Relaxed surfaces of ZnSe (P63mc)

Miller indices refer to the conventional cell with roughly a = 4.0 Å, c = 6.5 Å. A slab's termination, or an adsorbate's site, needn't be the most stable one. Unless it was free, the lattice is the bulk crystal's, which may come from another functional.

A (10-13) slab (28 Se and 28 Zn atoms), relaxed in r2SCAN+rVV10 with the first 22 atoms held:
56
Lattice="7.9716 0 0 1.9929 12.2498 0 0 0 26.848" pbc="T T F"
Se 3.986 10.442 10.883
Se 7.972 10.442 10.883
Zn 1.993 11.855 10.965
Zn 5.979 11.855 10.965
Se 1.993 3.831 11.19
Se 5.979 3.831 11.19
Zn 3.986 3.299 12.502
Zn 7.972 3.299 12.502
Se 1.993 7.524 12.727
Se 5.979 7.524 12.727
Zn 3.986 8.937 12.809
Zn 7.972 8.937 12.809
Se 3.986 0.913 13.034
Se 7.972 0.913 13.034
Zn 1.993 0.381 14.346
Zn 5.979 0.381 14.346
Se 3.986 4.606 14.571
Se 7.972 4.606 14.571
Zn 1.993 6.019 14.653
Zn 5.979 6.019 14.653
Se 3.986 10.245 14.878
Se 7.972 10.245 14.878
Se 1.999 3.966 7.084
Se 5.977 3.952 7.08
Se 1.993 9.428 7.322
Se 5.979 9.695 7.272
Zn 7.967 5.013 7.812
Zn 3.994 5.053 7.772
Zn 1.989 11.593 7.869
Zn 4.137 9.213 8.578
Zn 7.821 9.208 8.576
Se 3.986 0.956 8.964
Zn 2.193 2.51 9.01
Zn 5.782 2.505 9.012
Se 7.973 1.245 9.137
Se 3.984 6.808 9.401
Se 7.975 6.803 9.404
Zn 1.994 6.206 10.619
Zn 5.978 6.207 10.613
Zn 1.991 9.843 16.233
Zn 5.981 9.872 16.234
Se 5.981 1.648 16.439
Se 1.991 1.747 16.485
Zn 4.052 3.094 16.463
Zn 7.906 3.097 16.467
Se 5.979 7.39 16.739
Se 1.993 7.337 16.786
Zn 4.016 6.306 17.502
Zn 7.941 6.308 17.503
Zn 3.984 12.009 17.821
Zn 7.974 11.979 17.853
Se 2.004 10.865 18.455
Se 5.968 10.878 18.462
Zn 1.993 4.077 18.667
Se 4.24 4.271 18.701
Se 7.718 4.274 18.704

A (11-20) slab (14 Se and 14 Zn atoms), relaxed in r2SCAN+rVV10:
28
Lattice="6.5441 0 0 0 6.9036 0 0 0 25.8973" pbc="T T F"
Se 5.731 2.204 6.826
Se 2.459 4.7 6.826
Zn 3.504 2.676 7.463
Zn 0.232 4.228 7.463
Zn 6.484 1.181 8.888
Zn 3.212 5.723 8.888
Se 2.409 1.147 8.97
Se 5.681 5.757 8.97
Se 5.679 2.294 10.942
Se 2.407 4.61 10.942
Zn 3.225 2.3 10.975
Zn 6.497 4.604 10.975
Se 2.398 1.144 12.949
Zn 6.493 1.16 12.949
Zn 3.221 5.744 12.949
Se 5.67 5.76 12.949
Zn 3.225 2.3 14.922
Zn 6.497 4.604 14.922
Se 5.679 2.294 14.955
Se 2.407 4.61 14.955
Se 2.409 1.147 16.927
Se 5.681 5.757 16.927
Zn 6.484 1.181 17.01
Zn 3.212 5.723 17.01
Zn 3.504 2.676 18.435
Zn 0.232 4.228 18.435
Se 5.731 2.204 19.071
Se 2.459 4.7 19.071

A (21-30) slab (16 Se and 16 Zn atoms), relaxed in r2SCAN+rVV10:
32
Lattice="6.5441 0 0 0 10.5454 0 0 0 23.5074" pbc="T T F"
Se 2.458 8.363 6.822
Se 5.72 5.912 7.307
Zn 0.247 8.005 7.547
Zn 3.49 6.499 7.834
Se 2.474 1.582 8.063
Zn 3.121 9.865 8.621
Se 5.638 9.78 8.723
Zn 0.276 1.317 8.791
Zn 6.477 5.293 9.519
Se 2.4 5.242 9.577
Zn 3.195 2.915 9.929
Se 5.662 3.016 10.013
Se 2.381 9.038 10.847
Zn 6.462 9.024 10.936
Zn 3.202 6.762 11.311
Se 5.662 6.754 11.339
Se 2.39 2.285 12.169
Zn 6.474 2.277 12.197
Zn 3.19 0.015 12.571
Se 5.653 0.001 12.66
Se 2.39 6.023 13.494
Zn 6.467 6.124 13.578
Se 5.672 3.797 13.93
Zn 3.205 3.746 13.988
Zn 3.549 7.722 14.716
Se 2.366 9.804 14.784
Zn 6.393 9.72 14.886
Se 5.747 7.457 15.445
Zn 0.218 2.54 15.673
Zn 3.519 1.034 15.96
Se 2.448 3.126 16.201
Se 5.73 0.676 16.685

A (10-10) slab (10 Se and 10 Zn atoms), relaxed in r2SCAN+rVV10:
20
Lattice="3.9858 0 0 0 6.5441 0 0 0 28.8977" pbc="T T F"
Se 1.993 2.534 6.79
Zn 1.993 0.342 7.552
Zn 0 3.153 8.026
Se 0 5.676 8.138
Se 0 2.413 10.394
Zn 0 6.508 10.467
Zn 1.993 3.216 11.551
Se 1.993 5.67 11.595
Se 1.993 2.405 13.86
Zn 1.993 6.504 13.894
Zn 0 3.232 15.004
Se 0 5.677 15.038
Se 0 2.398 17.303
Zn 0 6.488 17.347
Zn 1.993 3.236 18.431
Se 1.993 5.685 18.504
Se 1.993 2.404 20.76
Zn 1.993 6.425 20.872
Zn 0 3.614 21.346
Se 0 5.806 22.108

A (10-12) slab (28 Se and 28 Zn atoms), relaxed in r2SCAN+rVV10 with the first 26 atoms held:
56
Lattice="7.9716 0 0 0 9.5123 0 0 0 30.5628" pbc="T T F"
Zn 0 5.083 11.719
Zn 3.986 5.083 11.719
Se 0 2.846 12.704
Se 3.986 2.846 12.704
Zn 1.993 8.169 13.302
Zn 5.979 8.169 13.302
Se 0 6.767 13.495
Se 3.986 6.767 13.495
Zn 1.993 2.578 14.094
Zn 5.979 2.578 14.094
Se 1.993 0.34 15.078
Se 5.979 0.34 15.078
Zn 0 5.664 15.677
Zn 3.986 5.664 15.677
Se 1.993 4.262 15.87
Se 5.979 4.262 15.87
Zn 0 0.073 16.469
Zn 3.986 0.073 16.469
Se 0 7.348 17.453
Se 3.986 7.348 17.453
Zn 1.993 3.159 18.052
Zn 5.979 3.159 18.052
Se 0 1.756 18.245
Se 3.986 1.756 18.245
Zn 1.993 7.08 18.843
Zn 5.979 7.08 18.843
Se 3.986 7.744 7.654
Se 0 7.54 7.778
Zn -0.001 0.238 8.027
Se 3.985 2.01 8.573
Se 7.971 2.406 8.766
Zn 2.221 3.417 9.15
Zn 5.748 3.418 9.149
Zn 2.152 7.6 9.06
Zn 5.818 7.6 9.06
Se 1.992 5.405 10.36
Se 5.98 5.405 10.36
Zn 3.985 1.102 10.9
Zn 0 1.09 11.035
Se 1.989 9.207 11.065
Se 5.981 9.207 11.065
Se 5.979 4.847 19.826
Se 1.993 4.829 19.871
Zn 4.028 0.716 20.461
Zn 7.93 0.716 20.461
Se 1.993 8.828 20.599
Se 5.979 8.767 20.597
Zn 4.028 4.561 21.304
Zn 7.93 4.561 21.303
Se 4.235 2.301 22.31
Se 7.722 2.301 22.31
Zn 1.993 7.146 22.312
Zn 1.993 2.295 22.409
Zn 5.979 7.134 22.352
Se 0.01 6.158 23.158
Se 3.976 6.158 23.158

A (10-14) slab (28 Se and 28 Zn atoms), relaxed in r2SCAN+rVV10 with the first 20 atoms held:
56
Lattice="7.9716 0 0 0 15.2795 0 0 0 24.2886" pbc="T T F"
Se 1.993 12.53 10.66
Se 5.979 12.53 10.66
Zn 0 13.923 10.912
Zn 3.986 13.923 10.912
Zn 1.993 5.244 11.405
Zn 5.979 5.244 11.405
Se 1.993 2.811 11.645
Se 5.979 2.811 11.645
Se 0 9.411 12.138
Se 3.986 9.411 12.138
Zn 1.993 10.804 12.391
Zn 5.979 10.804 12.391
Zn 0 2.125 12.883
Zn 3.986 2.125 12.883
Se 0 14.972 13.124
Se 3.986 14.972 13.124
Se 1.993 6.292 13.616
Se 5.979 6.292 13.616
Zn 0 7.685 13.869
Zn 3.986 7.685 13.869
Se 7.961 11.861 6.96
Se 3.979 12.396 7.177
Se 1.988 3.535 7.5
Se 5.984 3.524 7.522
Zn 7.941 13.886 7.865
Zn 2.158 11.297 8.096
Zn 5.797 11.292 8.1
Zn 0.001 4.455 8.43
Zn 3.985 4.467 8.396
Se 1.996 8.912 8.528
Se 5.966 8.908 8.532
Zn 2.16 1.669 8.964
Se 4.004 0.243 9.077
Zn 5.82 1.724 9.082
Se 0.002 0.478 9.238
Zn 3.98 8.485 9.718
Zn 7.969 8.533 9.709
Se 0.002 5.979 10.254
Se 3.984 5.961 10.251
Zn 1.988 3.96 14.136
Zn 5.982 4.02 14.26
Zn 1.996 14.335 14.403
Zn 5.976 14.374 14.408
Se 1.994 11.828 14.696
Se 5.977 11.891 14.652
Se 3.973 3.189 15.249
Zn 4.019 10.686 15.187
Zn 7.938 10.685 15.174
Se 0.012 3.193 15.265
Zn 0.002 0.96 16.144
Zn 3.983 0.957 16.136
Se 4.236 8.552 16.222
Se 7.72 8.555 16.219
Zn 1.992 8.45 16.261
Se 1.992 15.109 16.723
Se 5.978 15.127 16.734

A (10-13) slab (14 Se and 14 Zn atoms), relaxed in r2SCAN+rVV10 with the first 12 atoms held:
28
Lattice="3.9858 0 0 1.9929 12.2498 0 0 0 25.536" pbc="T T F"
Zn 1.993 6.217 10.658
Se 3.986 10.442 10.883
Zn 1.993 11.855 10.965
Se 1.993 3.831 11.19
Zn 3.986 3.299 12.502
Se 1.993 7.524 12.727
Zn 3.986 8.937 12.809
Se 3.986 0.913 13.034
Zn 1.993 0.381 14.346
Se 3.986 4.606 14.571
Zn 1.993 6.019 14.653
Se 3.986 10.245 14.878
Se 1.993 3.959 6.963
Se 1.993 9.405 7.293
Zn 3.986 5.054 7.682
Zn 1.993 11.615 7.731
Zn 3.986 9.148 8.764
Zn 1.993 2.707 9.033
Se 3.986 1.219 9.07
Se 3.986 6.751 9.348
Se 1.993 1.748 16.337
Zn 1.993 9.776 16.285
Zn 3.986 3.174 16.702
Se 1.993 7.344 16.715
Zn 3.986 6.251 17.609
Zn 3.986 12.103 17.788
Se 1.993 10.948 18.397
Se 3.986 4.284 18.758

A (10-14) slab (14 Se and 14 Zn atoms), relaxed in r2SCAN+rVV10 with the first 12 atoms held:
28
Lattice="3.9858 0 0 0 15.2795 0 0 0 23.7958" pbc="T T F"
Zn 0 8.363 9.927
Se 0 5.93 10.167
Se 1.993 12.53 10.66
Zn 0 13.923 10.912
Zn 1.993 5.244 11.405
Se 1.993 2.811 11.645
Se 0 9.411 12.138
Zn 1.993 10.804 12.391
Zn 0 2.125 12.883
Se 0 14.972 13.124
Se 1.993 6.292 13.616
Zn 0 7.685 13.869
Se 0 11.827 7.046
Se 1.993 3.455 7.468
Zn 0 13.886 7.879
Zn 0 4.48 8.303
Zn 1.993 11.175 8.442
Se 1.993 8.814 8.631
Se 0 0.462 9.226
Zn 1.993 1.935 9.318
Zn 1.993 14.203 14.403
Se 1.993 11.79 14.635
Zn 1.993 4.341 14.837
Se 0 3.094 15.213
Zn 0 10.531 15.336
Se 0 8.411 16.124
Zn 0 0.91 16.266
Se 1.993 15.043 16.724
